Relaxed surfaces of Hf3N4 (Pnma)

Miller indices refer to the conventional cell with roughly a = 9.7 Å, b = 3.2 Å, c = 10.7 Å. A slab's termination, or an adsorbate's site, needn't be the most stable one. Unless it was free, the lattice is the bulk crystal's, which may come from another functional.

A (100) slab (24 Hf and 32 N atoms), relaxed in r2SCAN:
56
Lattice="3.2351 0 0 0 10.6871 0 0 0 35.0412" pbc="T T F"
N 2.426 2.491 7.689
Hf 0.809 3.505 8.222
N 0.809 5.594 8.448
N 0.809 10.579 9.077
Hf 2.426 1.097 9.303
Hf 2.426 6.398 9.324
N 0.809 2.67 10.123
N 2.426 8.117 10.355
Hf 0.809 9.352 10.712
N 2.426 5.472 11.126
Hf 0.809 4.227 11.522
N 2.426 0.212 11.56
Hf 0.809 1.41 12.356
N 2.426 2.972 12.586
Hf 2.426 6.989 12.698
N 0.809 8.425 12.764
N 0.809 5.476 13.599
Hf 2.426 9.672 14.036
N 0.809 0.33 14.072
Hf 2.426 3.999 14.442
N 2.426 7.71 14.917
N 0.809 2.949 15.228
Hf 0.809 6.672 15.697
Hf 0.809 0.99 16.138
N 2.426 10.369 16.084
N 2.426 5.152 16.445
Hf 0.809 3.771 17.305
N 2.426 2.293 17.471
N 0.809 7.636 17.571
Hf 2.426 9.114 17.736
N 0.809 10.496 18.597
Hf 2.426 6.333 18.904
N 0.809 5.025 18.958
Hf 2.426 1.329 19.344
N 2.426 8.293 19.813
N 0.809 2.366 20.125
Hf 0.809 9.342 20.599
Hf 0.809 4.328 21.005
N 2.426 5.673 20.969
N 2.426 0.132 21.442
Hf 0.809 1.645 22.344
N 2.426 3.081 22.278
N 0.809 8.316 22.455
Hf 2.426 6.754 22.686
N 0.809 5.555 23.481
Hf 2.426 9.571 23.519
N 0.809 0.128 23.915
Hf 2.426 4.008 24.329
N 0.809 2.774 24.687
N 2.426 8.014 24.918
Hf 0.809 1.054 25.717
Hf 0.809 6.441 25.738
N 2.426 5.235 25.964
N 2.426 0.25 26.593
Hf 2.426 8.849 26.819
N 0.809 7.834 27.352

A (101) slab (24 Hf and 32 N atoms), relaxed in r2SCAN:
56
Lattice="3.2351 0 0 0 14.4974 0 0 0 30.1045" pbc="T T F"
N 2.426 11.532 7.624
Hf 0.809 10.457 8.409
Hf 2.426 13.426 8.394
N 2.426 8.851 8.807
N 2.426 1.018 8.874
N 2.426 5.957 9.237
Hf 0.809 7.339 9.254
N 0.809 13.243 9.542
Hf 2.426 4.132 10.127
Hf 0.809 0.988 10.164
N 0.809 10.716 10.462
N 0.809 3.059 10.71
N 0.809 7.816 11.245
Hf 2.426 9.743 11.291
Hf 0.809 12.663 11.6
N 2.426 14.391 11.584
N 2.426 4.826 12.035
Hf 2.426 6.898 12.386
N 2.426 11.587 12.417
Hf 0.809 3.87 12.953
N 2.426 8.895 13.336
Hf 2.426 0.515 13.535
N 0.809 1.841 13.47
N 0.809 6.425 13.922
N 0.809 13.415 14.114
Hf 2.426 11.895 14.438
Hf 0.809 8.696 14.637
N 2.426 3.823 14.73
N 0.809 10.674 15.375
Hf 2.426 5.801 15.468
Hf 0.809 2.602 15.666
N 2.426 1.082 15.991
N 2.426 8.072 16.182
N 2.426 12.656 16.634
Hf 0.809 13.983 16.569
N 0.809 5.602 16.769
Hf 2.426 10.627 17.151
N 0.809 2.91 17.688
Hf 0.809 7.599 17.718
N 0.809 9.671 18.07
N 0.809 0.107 18.52
Hf 2.426 1.835 18.504
Hf 0.809 4.754 18.814
N 2.426 6.682 18.86
N 2.426 11.438 19.395
N 2.426 3.781 19.642
Hf 2.426 13.509 19.94
Hf 0.809 10.365 19.977
N 2.426 1.254 20.563
Hf 2.426 7.158 20.851
N 0.809 8.54 20.868
N 0.809 13.479 21.231
N 0.809 5.646 21.297
Hf 0.809 1.072 21.711
Hf 2.426 4.04 21.696
N 0.809 2.965 22.481

A (302) slab (48 Hf and 64 N atoms), relaxed in r2SCAN with the first 45 atoms held:
112
Lattice="3.2351 0 0 0 37.5735 0 0 0 26.1903" pbc="T T F"
N 2.426 5.357 11.099
Hf 2.426 10.28 11.425
N 2.426 24.229 11.483
Hf 0.809 25.838 11.483
N 2.426 21.253 11.577
Hf 0.809 16.061 11.718
Hf 0.809 22.562 11.678
Hf 0.809 31.956 11.677
Hf 0.809 4.251 11.806
Hf 2.426 19.096 11.778
Hf 2.426 0.785 11.907
Hf 2.426 7.285 11.867
Hf 2.426 28.964 11.907
N 0.809 2.093 12.007
Hf 2.426 35.082 12.101
N 0.809 36.691 12.101
Hf 0.809 13.066 12.159
N 0.809 17.99 12.486
N 2.426 14.856 12.59
N 2.426 11.932 12.821
N 0.809 33.756 12.775
N 0.809 28.456 13.118
N 2.426 31.022 13.073
N 0.809 6.552 13.298
N 2.426 9.117 13.253
N 2.426 3.817 13.596
N 0.809 25.641 13.55
N 0.809 22.717 13.781
N 2.426 19.584 13.885
Hf 2.426 24.507 14.212
N 2.426 0.883 14.27
Hf 0.809 2.491 14.27
N 2.426 35.48 14.364
Hf 0.809 8.609 14.464
Hf 0.809 30.288 14.504
Hf 0.809 36.789 14.464
Hf 0.809 18.478 14.593
Hf 2.426 33.323 14.565
Hf 2.426 5.618 14.694
Hf 2.426 15.012 14.693
Hf 2.426 21.513 14.653
N 0.809 16.321 14.794
Hf 2.426 11.736 14.888
N 0.809 13.344 14.888
Hf 0.809 27.293 14.946
N 2.426 2.977 7.808
N 2.426 19.034 8.097
N 0.809 34.909 8.067
N 0.809 15.855 8.173
N 2.426 12.759 8.274
N 2.426 28.669 8.335
N 0.809 31.873 8.298
N 2.426 6.903 8.63
Hf 2.426 33.739 8.618
Hf 0.809 2.117 8.67
Hf 0.809 11.551 8.72
N 2.426 9.859 8.782
Hf 0.809 17.898 8.807
Hf 0.809 8.269 8.901
Hf 2.426 4.836 9.018
Hf 2.426 14.705 8.976
Hf 2.426 30.732 8.967
N 0.809 25.474 9.216
Hf 0.809 27.824 9.181
Hf 2.426 20.701 9.281
N 0.809 22.51 9.291
Hf 2.426 24.114 9.309
Hf 0.809 36.393 9.48
N 2.426 0.479 9.629
N 0.809 3.807 9.769
N 2.426 35.228 10.145
N 0.809 19.6 10.204
N 0.809 14.302 10.43
N 2.426 16.961 10.396
N 2.426 32.479 10.54
N 0.809 29.781 10.558
N 0.809 11.414 10.782
N 2.426 27.128 10.935
N 0.809 8.432 10.97
N 0.809 32.224 15.357
N 0.809 10.457 15.509
N 2.426 29.113 15.454
N 2.426 26.13 15.618
N 0.809 5.055 15.871
N 2.426 7.805 15.899
N 2.426 23.351 16.023
N 2.426 18.004 16.168
N 0.809 2.273 16.309
N 0.809 20.845 16.301
Hf 2.426 35.526 16.77
N 0.809 36.861 16.822
Hf 2.426 1.307 17.033
Hf 0.809 16.73 17.043
Hf 0.809 13.412 17.061
N 2.426 15.149 17.116
Hf 0.809 22.967 17.129
Hf 2.426 9.747 17.207
N 2.426 12.147 17.229
Hf 0.809 6.905 17.416
Hf 0.809 32.419 17.388
Hf 2.426 19.442 17.529
Hf 2.426 29.134 17.509
N 0.809 27.571 17.649
N 2.426 33.643 17.602
Hf 2.426 25.933 17.662
Hf 0.809 3.964 17.769
N 0.809 30.47 17.865
N 2.426 5.706 18.104
N 0.809 8.922 18.091
N 0.809 24.687 18.177
N 0.809 18.453 18.306
N 2.426 2.743 18.378

A (111) slab (48 Hf and 64 N atoms), relaxed in r2SCAN:
112
Lattice="10.3162 0 0 1.0145 11.1199 0 0 0 28.1457" pbc="T T F"
N 8.938 9.487 7.819
Hf 3.771 10 8.007
N 4.264 0.169 8.294
N 6.346 8.468 8.251
N 10.008 6.201 8.418
Hf 7.117 10.248 8.542
Hf 8.393 7.577 8.7
Hf 10.646 10.155 8.698
N 3.356 8.159 8.84
N 2.395 10.908 9.095
Hf 1.5 6.82 9.155
Hf 5.191 7.066 9.279
N 7.102 5.934 9.516
N 0.79 3.039 9.65
Hf 9.692 4.574 9.743
N 11.073 8.568 9.865
N 4.119 5.29 9.958
N 8.933 0.065 10.181
Hf 4.024 0.843 10.261
Hf 6.133 4.213 10.314
N 7.876 3.061 10.454
N 1.243 5.414 10.529
N 6.929 11.105 10.496
Hf 0.477 1.342 10.631
N 8.159 8.386 10.623
Hf 2.663 3.84 10.672
N 4.719 2.706 10.939
Hf 2.751 9.126 10.859
N 5.427 7.676 11.168
Hf 7.532 1.184 11.293
N 4.428 10.308 11.347
Hf 9.852 9.226 11.52
N 9.158 5.355 11.62
Hf 7.549 6.65 11.628
N 2.196 1.757 11.711
Hf 6.403 9.472 11.757
N 2.507 7.438 12.015
Hf 4.192 6.286 12.154
N 9.542 1.776 12.337
N 6.199 4.93 12.288
N 1.595 10.113 12.354
Hf 0.762 5.889 12.477
Hf 8.591 3.661 12.695
N 3.01 4.489 12.772
N 10.139 7.725 12.887
N 8.76 10.377 12.878
Hf 5.044 3.123 13.004
N 6.794 2.062 13.241
Hf 3.876 11.095 13.257
Hf 1.765 2.779 13.546
N 7.121 7.581 13.52
N 10.536 4.167 13.557
N 5.836 10.237 13.599
Hf 9.739 0.273 13.696
Hf 1.83 8.379 13.838
N 3.771 1.826 14.003
N 4.517 6.748 14.143
Hf 6.457 0.195 14.308
Hf 8.864 8.301 14.45
N 3.465 9.457 14.547
N 1.166 0.993 14.626
N 8.067 4.407 14.589
Hf 6.522 5.795 14.6
N 1.493 6.512 14.905
Hf 5.425 8.598 14.889
Hf 3.243 5.451 15.142
N 8.465 0.849 15.259
N 10.858 9.317 15.268
N 5.277 4.085 15.374
Hf 10.012 4.913 15.451
Hf 7.525 2.685 15.668
N 9.061 6.798 15.808
N 7.706 9.581 15.792
N 2.088 3.644 15.858
Hf 4.096 2.288 15.992
N 5.78 1.136 16.131
N 6.091 6.817 16.435
Hf 2.899 10.222 16.389
Hf 0.738 1.924 16.518
N 9.446 3.219 16.526
Hf 9.766 10.468 16.626
N 4.874 9.386 16.799
Hf 0.755 7.39 16.853
N 2.86 0.898 16.978
N 3.569 5.868 17.207
Hf 6.551 10.568 17.286
N 0.128 0.188 17.523
Hf 5.624 4.734 17.474
Hf 7.81 7.232 17.515
N 7.044 3.16 17.617
N 2.373 8.589 17.65
N 10.727 5.513 17.692
Hf 2.154 4.361 17.832
Hf 4.263 7.731 17.885
N 9.671 8.509 17.964
N 4.168 3.284 18.188
N 7.531 0.006 18.281
Hf 8.912 4 18.402
N 7.498 5.535 18.496
N 1.185 2.64 18.629
Hf 3.096 1.508 18.867
Hf 6.787 1.754 18.991
N 6.907 8.786 19.051
N 4.931 0.415 19.305
Hf 10.211 0.997 19.446
Hf 8.972 9.539 19.448
Hf 2.185 9.446 19.603
N 8.596 2.373 19.728
N 1.942 0.106 19.894
N 4.023 8.405 19.852
Hf 5.531 9.694 20.138
N 10.68 10.207 20.327
